Relaxed structures from a DFT study of the ligand transfer F* + Sn(acac)2 → acac* + SnF(acac), which hands acac to a top Al atom (originally bonded to 5 F) on α-AlF3(01-12) at its fivefold site

They can include metastable forms and reference structures, such as a clean host or a free molecule. Learned potentials proposed many of the starting structures, and made any amorphous part.

A slab (Al48C10F144H14O4Sn), relaxed in r2SCAN+rVV10 with the first 56 atoms held:
221
Lattice="13.872 0 0 0.5614 13.8607 0 0 0 30" pbc="T T F"
F 6.68 0.451 6
F 13.616 0.451 6.001
F 3.353 3.916 6
F 10.285 3.914 6.001
F 6.958 7.379 6.001
F 13.898 7.383 6
F 3.633 10.847 6
F 10.57 10.849 6
F 1.965 0.369 7.363
F 8.901 0.369 7.363
F 3.991 1.794 7.396
F 10.927 1.794 7.397
F 5.574 3.834 7.363
F 12.509 3.834 7.362
F 0.663 5.26 7.395
F 7.6 5.259 7.396
F 2.246 7.3 7.363
F 9.181 7.299 7.362
F 4.272 8.725 7.396
F 11.207 8.725 7.395
F 5.854 10.765 7.363
F 12.791 10.765 7.363
F 0.944 12.19 7.396
F 7.88 12.19 7.396
Al 0.153 0.141 7.579
Al 7.089 0.141 7.579
Al 3.762 3.606 7.579
Al 10.697 3.606 7.58
Al 0.434 7.072 7.579
Al 7.37 7.071 7.579
Al 4.042 10.536 7.579
Al 10.978 10.537 7.579
Al 3.605 0.18 7.966
Al 10.541 0.18 7.967
Al 0.277 3.646 7.966
Al 7.214 3.645 7.967
Al 3.886 7.111 7.966
Al 10.822 7.111 7.965
Al 0.559 10.576 7.966
Al 7.494 10.576 7.966
F 6.93 1.913 8.076
F 13.866 1.913 8.076
F 2.002 3.298 8.083
F 8.938 3.297 8.086
F 3.603 5.378 8.076
F 10.539 5.378 8.075
F 5.611 6.763 8.085
F 12.546 6.763 8.082
F 7.211 8.843 8.075
F 14.147 8.843 8.077
F 2.283 10.227 8.084
F 9.219 10.228 8.083
F 3.883 12.308 8.076
F 10.819 12.308 8.077
F 5.891 13.693 8.084
F 12.827 13.693 8.084
F 4.144 3.339 9.418
F 0.816 6.807 9.42
F 7.746 6.807 9.424
F 4.421 10.271 9.425
F 11.357 10.26 9.415
F 1.097 13.73 9.422
F 8.025 13.732 9.422
F 11.05 3.363 9.472
F 3.295 0.603 9.616
F 10.218 0.609 9.607
F 6.926 4.071 9.62
F 13.847 4.07 9.614
F 3.572 7.539 9.614
F 10.506 7.519 9.616
F 7.176 10.999 9.615
F 14.116 11.002 9.615
F 11.489 12.401 10.844
F 5.457 0.597 10.886
F 12.398 0.588 10.87
F 0.687 2.008 10.872
F 7.605 2.013 10.887
F 2.139 4.069 10.866
F 4.277 5.487 10.879
F 11.211 5.474 10.943
F 5.734 7.535 10.877
F 12.673 7.528 10.864
F 7.878 8.948 10.885
F 0.947 8.95 10.88
F 2.409 10.996 10.88
F 9.341 10.991 10.871
F 4.559 12.413 10.886
F 9.073 4.063 10.969
Al 0.277 0.279 11.138
Al 7.211 0.276 11.137
Al 3.883 3.744 11.132
Al 0.549 7.205 11.136
Al 7.486 7.206 11.14
Al 4.16 10.675 11.139
Al 11.095 10.668 11.126
Al 10.68 0.27 11.32
Al 0.426 3.741 11.349
Al 10.829 3.734 11.252
Al 4.022 7.214 11.349
Al 10.959 7.205 11.349
Al 0.695 10.677 11.349
Al 7.63 10.675 11.349
Al 3.742 0.283 11.352
Al 7.354 3.746 11.361
F 3.493 2.045 11.614
F 10.431 2.009 11.628
F 5.595 3.419 11.594
F 12.566 3.389 11.61
F 7.09 5.513 11.617
F 14.045 5.508 11.612
F 2.27 6.893 11.612
F 9.2 6.896 11.617
F 3.773 8.979 11.617
F 10.707 8.976 11.598
F 5.876 10.354 11.618
F 12.812 10.355 11.612
F 7.381 12.437 11.616
F 14.32 12.439 11.616
F 2.555 13.81 11.615
F 9.487 13.8 11.602
F 6.91 0.73 12.878
F 13.851 0.738 12.881
F 3.599 4.211 12.873
F 7.168 7.674 12.877
F 14.116 7.687 12.868
F 3.851 11.143 12.88
F 10.782 11.138 12.862
F 10.598 4.126 12.996
F 11.634 13.78 13.024
F 4.121 0.008 13.077
F 0.867 3.463 13.05
F 7.668 3.47 13.085
F 4.41 6.949 13.072
F 11.366 6.983 13.058
F 1.086 10.414 13.073
F 8.02 10.404 13.074
F 11.21 2.059 14.296
F 12.732 4.131 14.34
F 9.058 0.622 14.427
F 4.276 2.139 14.415
F 0.975 5.627 14.375
F 2.401 7.597 14.424
F 9.323 7.597 14.404
F 4.545 9.083 14.427
F 11.49 9.081 14.398
F 6.006 11.037 14.426
F 12.941 11.041 14.42
F 1.229 12.549 14.43
F 8.164 12.529 14.43
Al 0.376 0.433 14.538
Al 7.311 0.404 14.524
F 2.125 0.64 14.467
Al 3.981 3.883 14.524
F 5.721 4.102 14.5
F 7.858 5.616 14.46
Al 7.587 7.349 14.52
Al 0.657 7.351 14.512
Al 4.261 10.818 14.526
Al 11.196 10.806 14.505
Al 10.839 0.395 14.793
Al 11.006 3.809 14.795
Al 3.888 0.401 14.918
Al 7.505 3.849 14.923
Al 0.551 3.88 14.884
Al 4.156 7.333 14.912
Al 11.098 7.322 14.877
Al 0.834 10.801 14.909
Al 7.771 10.786 14.912
F 9.243 3.51 15.026
F 5.681 0.062 15.082
F 12.615 0.06 15.072
F 7.164 2.033 15.149
F 0.245 2.076 15.123
F 2.366 3.542 15.087
F 3.839 5.536 15.122
F 10.762 5.58 15.064
F 5.956 7.034 15.101
F 12.91 7.026 15.098
F 0.525 9.002 15.126
F 7.454 8.994 15.138
F 2.634 10.495 15.107
F 9.574 10.486 15.102
F 4.135 12.459 15.146
F 11.068 12.458 15.109
F 10.567 0.73 16.45
F 3.654 0.814 16.519
O 11.436 3.379 16.47
F 7.25 4.216 16.538
F 0.377 4.339 16.478
F 3.876 7.74 16.503
F 10.826 7.779 16.467
F 0.534 11.215 16.498
F 7.472 11.194 16.503
H 6.772 1.202 17.603
H 9.493 4.693 17.633
H 10.798 5.876 17.575
H 7.383 13.262 17.587
C 11.431 3.827 17.676
O 12.911 1.214 17.808
C 10.486 4.931 18.025
C 6.972 0.298 18.188
O 9.754 13.357 18.229
Sn 11.979 13.446 18.234
C 13.136 2.219 18.563
C 12.31 3.351 18.64
C 8.379 0.345 18.706
H 1.353 2.109 18.792
H 6.247 0.307 19.004
H 10.421 5.068 19.103
C 0.473 2.135 19.442
H 12.43 3.979 19.513
C 8.712 1.306 19.678
O 11.023 0.793 19.927
H 0.463 1.199 20.004
H 7.919 1.949 20.032
H 0.564 2.982 20.119
C 9.96 1.439 20.269
H 10.959 3.07 21.186
C 10.151 2.376 21.419
H 9.245 2.929 21.657
H 10.465 1.802 22.294

A slab (Al48C10F144H14O4Sn), relaxed in r2SCAN+rVV10 with the first 56 atoms held:
221
Lattice="13.872 0 0 0.5614 13.8607 0 0 0 30" pbc="T T F"
F 6.68 0.451 6
F 13.616 0.451 6.001
F 3.353 3.916 6
F 10.285 3.914 6.001
F 6.958 7.379 6.001
F 13.898 7.383 6
F 3.633 10.847 6
F 10.57 10.849 6
F 1.965 0.369 7.363
F 8.901 0.369 7.363
F 3.991 1.794 7.396
F 10.927 1.794 7.397
F 5.574 3.834 7.363
F 12.509 3.834 7.362
F 0.663 5.26 7.395
F 7.6 5.259 7.396
F 2.246 7.3 7.363
F 9.181 7.299 7.362
F 4.272 8.725 7.396
F 11.207 8.725 7.395
F 5.854 10.765 7.363
F 12.791 10.765 7.363
F 0.944 12.19 7.396
F 7.88 12.19 7.396
Al 0.153 0.141 7.579
Al 7.089 0.141 7.579
Al 3.762 3.606 7.579
Al 10.697 3.606 7.58
Al 0.434 7.072 7.579
Al 7.37 7.071 7.579
Al 4.042 10.536 7.579
Al 10.978 10.537 7.579
Al 3.605 0.18 7.966
Al 10.541 0.18 7.967
Al 0.277 3.646 7.966
Al 7.214 3.645 7.967
Al 3.886 7.111 7.966
Al 10.822 7.111 7.965
Al 0.559 10.576 7.966
Al 7.494 10.576 7.966
F 6.93 1.913 8.076
F 13.866 1.913 8.076
F 2.002 3.298 8.083
F 8.938 3.297 8.086
F 3.603 5.378 8.076
F 10.539 5.378 8.075
F 5.611 6.763 8.085
F 12.546 6.763 8.082
F 7.211 8.843 8.075
F 14.147 8.843 8.077
F 2.283 10.227 8.084
F 9.219 10.228 8.083
F 3.883 12.308 8.076
F 10.819 12.308 8.077
F 5.891 13.693 8.084
F 12.827 13.693 8.084
F 4.143 3.335 9.413
F 0.816 6.802 9.42
F 7.746 6.808 9.423
F 4.421 10.269 9.424
F 11.359 10.265 9.415
F 1.096 13.727 9.421
F 8.028 13.733 9.421
F 11.048 3.367 9.48
F 3.295 0.604 9.616
F 10.231 0.597 9.617
F 6.926 4.079 9.616
F 13.839 4.075 9.609
F 3.567 7.54 9.613
F 10.507 7.511 9.618
F 7.175 11.003 9.613
F 14.118 11.002 9.615
F 5.46 0.6 10.882
F 12.399 0.586 10.884
F 0.689 2.007 10.864
F 7.605 2.017 10.875
F 2.134 4.063 10.86
F 4.272 5.486 10.871
F 5.73 7.535 10.872
F 12.673 7.523 10.866
F 0.948 8.945 10.878
F 7.877 8.952 10.876
F 2.411 10.992 10.877
F 9.342 10.995 10.869
F 4.559 12.412 10.884
F 11.495 12.404 10.871
F 9.077 4.071 10.984
F 11.211 5.472 10.964
Al 0.278 0.275 11.136
Al 7.215 0.279 11.137
Al 3.881 3.743 11.123
Al 0.548 7.203 11.133
Al 7.484 7.211 11.138
Al 4.162 10.673 11.138
Al 11.097 10.669 11.127
Al 3.747 0.281 11.349
Al 0.421 3.738 11.332
Al 10.83 3.732 11.27
Al 4.02 7.213 11.346
Al 0.697 10.673 11.348
Al 7.631 10.679 11.346
Al 10.682 0.271 11.352
Al 7.353 3.75 11.35
Al 10.956 7.205 11.356
F 3.494 2.044 11.614
F 10.429 2.012 11.639
F 5.591 3.422 11.585
F 12.57 3.383 11.61
F 7.085 5.518 11.612
F 14.048 5.502 11.614
F 2.268 6.889 11.612
F 9.196 6.9 11.62
F 3.773 8.976 11.619
F 10.706 8.976 11.592
F 12.816 10.35 11.61
F 5.876 10.354 11.614
F 7.379 12.44 11.613
F 14.327 12.436 11.62
F 2.557 13.812 11.614
F 9.486 13.803 11.611
F 6.914 0.741 12.877
F 13.853 0.748 12.874
F 3.576 4.214 12.857
F 7.157 7.693 12.869
F 14.114 7.678 12.868
F 3.853 11.139 12.879
F 10.785 11.126 12.861
F 0.835 3.455 13.049
F 10.645 4.099 13.027
F 4.141 0.007 13.071
F 7.671 3.461 13.062
F 4.405 6.939 13.071
F 11.363 6.993 13.064
F 1.096 10.399 13.069
F 8.014 10.403 13.068
F 11.62 13.822 13.07
F 2.134 0.643 14.417
F 4.299 2.141 14.409
F 11.22 2.064 14.437
F 5.717 4.13 14.406
F 0.951 5.608 14.386
F 7.856 5.633 14.397
F 2.391 7.568 14.426
F 9.317 7.62 14.407
F 4.537 9.074 14.427
F 11.504 9.076 14.414
F 6.003 11.032 14.435
F 12.954 11.031 14.404
F 1.254 12.536 14.411
F 8.153 12.538 14.4
Al 0.392 0.415 14.518
Al 7.31 0.418 14.526
F 9.052 0.628 14.5
Al 3.993 3.879 14.497
F 12.728 4.099 14.49
Al 0.645 7.345 14.513
Al 7.583 7.363 14.511
Al 4.261 10.813 14.525
Al 11.204 10.797 14.502
Al 3.894 0.399 14.907
Al 10.843 0.373 14.906
Al 0.579 3.847 14.853
Al 10.979 3.817 14.866
Al 7.478 3.877 14.878
Al 4.155 7.323 14.91
Al 11.087 7.324 14.894
Al 0.837 10.795 14.903
Al 7.777 10.796 14.906
F 2.375 3.519 15.047
F 9.209 3.533 14.996
F 10.729 5.595 15.049
F 12.652 0.049 15.086
F 5.685 0.07 15.104
F 0.268 2.058 15.146
F 7.139 2.06 15.133
F 3.837 5.519 15.127
F 5.953 7.031 15.099
F 12.903 7.02 15.103
F 0.529 8.994 15.13
F 7.44 9.004 15.139
F 2.637 10.487 15.11
F 9.573 10.472 15.081
F 11.076 12.426 15.11
F 4.132 12.46 15.135
F 10.61 0.618 16.544
F 3.601 0.819 16.494
F 0.513 4.319 16.482
F 7.18 4.295 16.472
F 3.861 7.72 16.502
F 10.807 7.787 16.479
F 0.543 11.219 16.491
F 7.51 11.222 16.495
O 11.212 3.608 16.641
H 8.971 2.337 17.083
C 10.416 3.83 17.635
H 12.475 0.216 17.681
H 0.342 0.078 18.025
C 9.385 2.803 17.971
O 12.693 5.68 17.995
O 13.926 2.528 18.39
C 10.491 4.962 18.443
C 13.238 0.286 18.462
H 9.896 2.007 18.522
C 11.55 5.873 18.537
H 8.591 3.219 18.586
Sn 0.484 4.59 18.797
H 11.775 7.952 18.816
C 13.212 1.674 19.016
H 9.648 5.133 19.099
H 13.568 13.396 19.217
C 11.399 7.098 19.378
H 10.369 7.28 19.676
C 12.408 1.957 20.127
H 12.022 6.982 20.271
H 11.817 1.144 20.526
O 12.989 4.236 20.456
C 12.306 3.197 20.756
H 10.606 4.131 21.601
C 11.344 3.379 21.89
H 10.832 2.457 22.157
H 11.875 3.772 22.758

A slab (Al48C10F144H14O4Sn), relaxed in r2SCAN+rVV10 with the first 56 atoms held:
221
Lattice="13.872 0 0 0.5614 13.8607 0 0 0 30" pbc="T T F"
F 6.68 0.451 6
F 13.616 0.451 6.001
F 3.353 3.916 6
F 10.285 3.914 6.001
F 6.958 7.379 6.001
F 13.898 7.383 6
F 3.633 10.847 6
F 10.57 10.849 6
F 1.965 0.369 7.363
F 8.901 0.369 7.363
F 3.991 1.794 7.396
F 10.927 1.794 7.397
F 5.574 3.834 7.363
F 12.509 3.834 7.362
F 0.663 5.26 7.395
F 7.6 5.259 7.396
F 2.246 7.3 7.363
F 9.181 7.299 7.362
F 4.272 8.725 7.396
F 11.207 8.725 7.395
F 5.854 10.765 7.363
F 12.791 10.765 7.363
F 0.944 12.19 7.396
F 7.88 12.19 7.396
Al 0.153 0.141 7.579
Al 7.089 0.141 7.579
Al 3.762 3.606 7.579
Al 10.697 3.606 7.58
Al 0.434 7.072 7.579
Al 7.37 7.071 7.579
Al 4.042 10.536 7.579
Al 10.978 10.537 7.579
Al 3.605 0.18 7.966
Al 10.541 0.18 7.967
Al 0.277 3.646 7.966
Al 7.214 3.645 7.967
Al 3.886 7.111 7.966
Al 10.822 7.111 7.965
Al 0.559 10.576 7.966
Al 7.494 10.576 7.966
F 6.93 1.913 8.076
F 13.866 1.913 8.076
F 2.002 3.298 8.083
F 8.938 3.297 8.086
F 3.603 5.378 8.076
F 10.539 5.378 8.075
F 5.611 6.763 8.085
F 12.546 6.763 8.082
F 7.211 8.843 8.075
F 14.147 8.843 8.077
F 2.283 10.227 8.084
F 9.219 10.228 8.083
F 3.883 12.308 8.076
F 10.819 12.308 8.077
F 5.891 13.693 8.084
F 12.827 13.693 8.084
F 4.141 3.335 9.412
F 0.825 6.804 9.416
F 7.74 6.815 9.439
F 4.419 10.27 9.426
F 11.361 10.275 9.416
F 1.094 13.731 9.423
F 8.027 13.723 9.417
F 11.052 3.368 9.476
F 3.287 0.6 9.616
F 10.227 0.594 9.617
F 6.911 4.084 9.608
F 13.834 4.07 9.612
F 3.582 7.537 9.618
F 10.503 7.52 9.612
F 7.178 10.993 9.616
F 14.12 11.002 9.616
F 7.597 2.008 10.848
F 12.683 7.536 10.838
F 5.451 0.591 10.873
F 12.393 0.593 10.882
F 0.68 2.01 10.881
F 2.126 4.061 10.851
F 9.074 4.071 10.948
F 4.276 5.483 10.879
F 5.738 7.53 10.903
F 7.883 8.948 10.9
F 0.954 8.95 10.878
F 2.412 10.994 10.887
F 9.342 11.003 10.871
F 4.552 12.409 10.891
F 11.498 12.414 10.884
F 11.213 5.475 10.967
Al 0.271 0.278 11.136
Al 7.208 0.273 11.128
Al 3.875 3.742 11.121
Al 0.554 7.208 11.128
Al 4.163 10.668 11.142
Al 11.096 10.678 11.127
Al 7.492 7.206 11.173
Al 0.415 3.745 11.344
Al 7.352 3.741 11.325
Al 10.822 3.736 11.262
Al 10.966 7.218 11.333
Al 0.696 10.676 11.35
Al 3.74 0.279 11.351
Al 10.677 0.28 11.358
Al 4.027 7.209 11.357
Al 7.633 10.674 11.353
F 3.492 2.042 11.612
F 10.417 2.018 11.627
F 5.59 3.416 11.58
F 12.558 3.394 11.619
F 7.094 5.5 11.617
F 14.043 5.512 11.608
F 2.273 6.888 11.611
F 9.213 6.894 11.62
F 3.774 8.973 11.624
F 10.703 8.988 11.581
F 5.878 10.353 11.618
F 12.814 10.354 11.612
F 7.377 12.437 11.612
F 14.321 12.439 11.617
F 2.549 13.815 11.619
F 9.481 13.806 11.614
F 3.536 4.208 12.849
F 6.884 0.738 12.863
F 13.831 0.737 12.879
F 7.183 7.671 12.911
F 14.137 7.683 12.867
F 3.861 11.128 12.887
F 10.785 11.149 12.862
F 7.724 3.393 13.022
F 10.592 4.066 13.026
F 11.433 7.04 13.02
F 4.125 0.009 13.076
F 11.068 0.02 13.088
F 0.821 3.48 13.06
F 4.401 6.936 13.087
F 1.086 10.41 13.073
F 8.021 10.412 13.078
F 5.701 4.091 14.252
F 7.85 5.585 14.267
F 9.355 7.663 14.311
F 2.114 0.618 14.441
F 9.03 0.652 14.407
F 4.266 2.135 14.432
F 0.956 5.618 14.396
F 11.532 9.114 14.38
F 6.01 11.021 14.448
F 12.951 11.067 14.426
F 1.211 12.541 14.429
F 8.153 12.537 14.42
Al 0.363 0.416 14.523
Al 7.295 0.413 14.507
Al 3.973 3.873 14.482
F 12.696 4.117 14.47
Al 0.662 7.35 14.514
F 2.411 7.561 14.475
F 4.547 9.064 14.46
Al 4.268 10.802 14.532
Al 11.206 10.831 14.502
F 11.183 2.123 14.569
Al 7.643 7.322 14.573
Al 7.443 3.855 14.776
Al 11.109 7.38 14.82
Al 3.877 0.388 14.918
Al 10.787 0.404 14.931
Al 0.558 3.881 14.892
Al 10.947 3.891 14.874
F 10.7 5.661 14.896
Al 4.188 7.307 14.932
Al 0.835 10.795 14.912
Al 7.783 10.779 14.918
F 5.676 0.074 15.1
F 12.613 0.102 15.141
F 0.272 2.066 15.115
F 7.13 2.062 15.116
F 2.361 3.549 15.069
F 9.175 3.588 15.094
F 3.885 5.498 15.142
F 5.983 7.003 15.108
F 12.91 7.03 15.091
F 0.528 8.998 15.121
F 2.636 10.488 15.103
F 9.588 10.48 15.092
F 4.137 12.448 15.141
F 11.06 12.46 15.111
F 7.47 8.991 15.154
F 6.984 4.324 16.345
F 10.827 7.791 16.423
F 10.395 0.664 16.54
F 3.606 0.799 16.511
F 0.387 4.289 16.507
F 3.916 7.683 16.536
F 0.558 11.191 16.507
F 7.518 11.212 16.506
O 11.106 4.066 16.697
H 12.608 2.017 16.764
Sn 8.724 5.9 17.429
C 11.762 3.715 17.743
C 12.44 2.387 17.765
H 8.512 1.465 18.29
H 11.777 1.676 18.264
H 13.383 2.439 18.305
O 8.801 3.958 18.27
O 10.274 6.285 18.775
C 11.871 4.488 18.904
O 7.268 6.264 18.908
C 7.897 3.385 18.968
C 8.131 1.926 19.202
C 11.261 5.678 19.31
H 4.692 6.433 19.393
C 6.779 4.017 19.523
C 6.526 5.388 19.485
H 7.238 1.413 19.553
H 12.591 4.1 19.611
H 8.915 1.816 19.957
H 6.073 3.396 20.054
C 5.313 5.951 20.153
H 12.131 7.358 20.252
C 11.785 6.362 20.539
H 4.734 5.192 20.673
H 5.616 6.732 20.852
H 12.601 5.821 21.01
H 10.97 6.504 21.251

A slab (Al48C5F143H7O2), relaxed in r2SCAN+rVV10 with the first 56 atoms held:
205
Lattice="13.872 0 0 0.5614 13.8607 0 0 0 30" pbc="T T F"
F 6.68 0.451 6
F 13.616 0.451 6.001
F 3.353 3.916 6
F 10.285 3.914 6.001
F 6.958 7.379 6.001
F 13.898 7.383 6
F 3.633 10.847 6
F 10.57 10.849 6
F 1.965 0.369 7.363
F 8.901 0.369 7.363
F 3.991 1.794 7.396
F 10.927 1.794 7.397
F 5.574 3.834 7.363
F 12.509 3.834 7.362
F 0.663 5.26 7.395
F 7.6 5.259 7.396
F 2.246 7.3 7.363
F 9.181 7.299 7.362
F 4.272 8.725 7.396
F 11.207 8.725 7.395
F 5.854 10.765 7.363
F 12.791 10.765 7.363
F 0.944 12.19 7.396
F 7.88 12.19 7.396
Al 0.153 0.141 7.579
Al 7.089 0.141 7.579
Al 3.762 3.606 7.579
Al 10.697 3.606 7.58
Al 0.434 7.072 7.579
Al 7.37 7.071 7.579
Al 4.042 10.536 7.579
Al 10.978 10.537 7.579
Al 3.605 0.18 7.966
Al 10.541 0.18 7.967
Al 0.277 3.646 7.966
Al 7.214 3.645 7.967
Al 3.886 7.111 7.966
Al 10.822 7.111 7.965
Al 0.559 10.576 7.966
Al 7.494 10.576 7.966
F 6.93 1.913 8.076
F 13.866 1.913 8.076
F 2.002 3.298 8.083
F 8.938 3.297 8.086
F 3.603 5.378 8.076
F 10.539 5.378 8.075
F 5.611 6.763 8.085
F 12.546 6.763 8.082
F 7.211 8.843 8.075
F 14.147 8.843 8.077
F 2.283 10.227 8.084
F 9.219 10.228 8.083
F 3.883 12.308 8.076
F 10.819 12.308 8.077
F 5.891 13.693 8.084
F 12.827 13.693 8.084
F 4.147 3.338 9.417
F 0.817 6.803 9.42
F 7.746 6.809 9.425
F 4.42 10.271 9.424
F 11.356 10.265 9.418
F 1.098 13.727 9.419
F 8.025 13.734 9.423
F 11.057 3.361 9.46
F 3.291 0.605 9.615
F 10.224 0.597 9.614
F 6.919 4.071 9.619
F 13.845 4.077 9.611
F 3.571 7.539 9.615
F 10.508 7.518 9.617
F 7.177 10.998 9.615
F 14.117 11 9.615
F 5.454 0.598 10.88
F 12.396 0.585 10.869
F 0.687 2.009 10.862
F 7.603 2.016 10.887
F 2.141 4.069 10.858
F 9.073 4.064 10.948
F 4.279 5.488 10.879
F 11.214 5.475 10.941
F 5.735 7.535 10.877
F 12.676 7.523 10.865
F 0.947 8.945 10.882
F 7.879 8.95 10.887
F 2.409 10.993 10.879
F 9.341 10.995 10.877
F 4.554 12.414 10.885
F 11.491 12.401 10.864
Al 0.273 0.277 11.131
Al 7.21 0.278 11.139
Al 3.886 3.745 11.13
Al 0.551 7.202 11.133
Al 7.488 7.208 11.142
Al 4.16 10.675 11.139
Al 11.095 10.669 11.133
Al 10.829 3.731 11.227
Al 3.741 0.284 11.349
Al 10.68 0.268 11.346
Al 0.428 3.739 11.339
Al 4.024 7.215 11.348
Al 0.694 10.675 11.348
Al 7.356 3.748 11.36
Al 10.96 7.207 11.354
Al 7.629 10.678 11.352
F 3.493 2.047 11.614
F 10.432 2.014 11.621
F 5.596 3.423 11.601
F 12.567 3.389 11.602
F 7.092 5.514 11.616
F 14.052 5.503 11.618
F 2.271 6.891 11.613
F 9.202 6.895 11.62
F 3.773 8.978 11.618
F 10.706 8.976 11.596
F 5.874 10.355 11.616
F 12.814 10.351 11.611
F 7.376 12.44 11.615
F 14.323 12.439 11.617
F 2.551 13.816 11.615
F 9.483 13.804 11.609
F 6.893 0.74 12.876
F 13.836 0.755 12.867
F 3.589 4.217 12.87
F 7.165 7.675 12.879
F 14.113 7.67 12.871
F 3.85 11.141 12.88
F 10.784 11.127 12.872
F 0.891 3.459 13.042
F 10.581 4.129 12.967
F 4.122 0.008 13.073
F 7.683 3.475 13.083
F 4.41 6.95 13.074
F 11.369 7.005 13.065
F 1.089 10.401 13.068
F 8.011 10.408 13.076
F 11.636 13.798 13.052
F 12.752 4.153 14.245
F 11.231 2.071 14.303
F 2.11 0.642 14.435
F 9.05 0.621 14.405
F 4.258 2.145 14.397
F 0.966 5.619 14.45
F 7.859 5.622 14.442
F 2.393 7.585 14.413
F 9.319 7.609 14.41
F 4.536 9.083 14.442
F 5.998 11.038 14.431
F 12.944 11.041 14.403
F 1.223 12.545 14.395
F 8.142 12.539 14.423
Al 0.367 0.421 14.511
Al 7.309 0.418 14.521
Al 3.982 3.883 14.517
F 5.722 4.098 14.497
Al 0.649 7.36 14.516
Al 7.585 7.355 14.524
F 11.488 9.088 14.455
Al 4.257 10.822 14.528
Al 11.197 10.82 14.521
Al 11.012 3.822 14.725
Al 3.881 0.406 14.908
Al 10.827 0.407 14.875
Al 0.537 3.869 14.851
Al 7.518 3.856 14.924
Al 4.154 7.332 14.911
Al 11.086 7.325 14.9
Al 0.828 10.805 14.9
Al 7.767 10.795 14.917
F 9.266 3.52 15.039
F 10.757 5.578 15.026
F 5.674 0.092 15.096
F 12.632 0.081 15.109
F 0.243 2.077 15.126
F 2.352 3.553 15.094
F 3.835 5.53 15.122
F 5.951 7.034 15.106
F 12.909 7.027 15.111
F 0.526 9.004 15.13
F 7.444 8.999 15.139
F 2.63 10.501 15.103
F 9.566 10.496 15.097
F 4.129 12.469 15.142
F 11.077 12.458 15.132
F 7.173 2.048 15.152
O 11.6 3.555 16.38
F 3.594 0.845 16.493
F 10.526 0.789 16.474
O 0.32 4.305 16.542
F 7.266 4.255 16.528
F 3.844 7.712 16.505
F 10.805 7.719 16.498
F 0.541 11.226 16.485
F 7.48 11.204 16.505
C 11.587 3.569 17.647
C 14.007 4.08 17.798
H 9.518 3.979 17.896
H 9.993 2.312 18.154
C 10.292 3.348 18.341
H 2.062 3.447 18.391
C 12.782 3.758 18.364
H 1.835 5.188 18.435
C 1.349 4.235 18.654
H 10.357 3.528 19.411
H 12.737 3.683 19.44
H 1.124 4.169 19.715
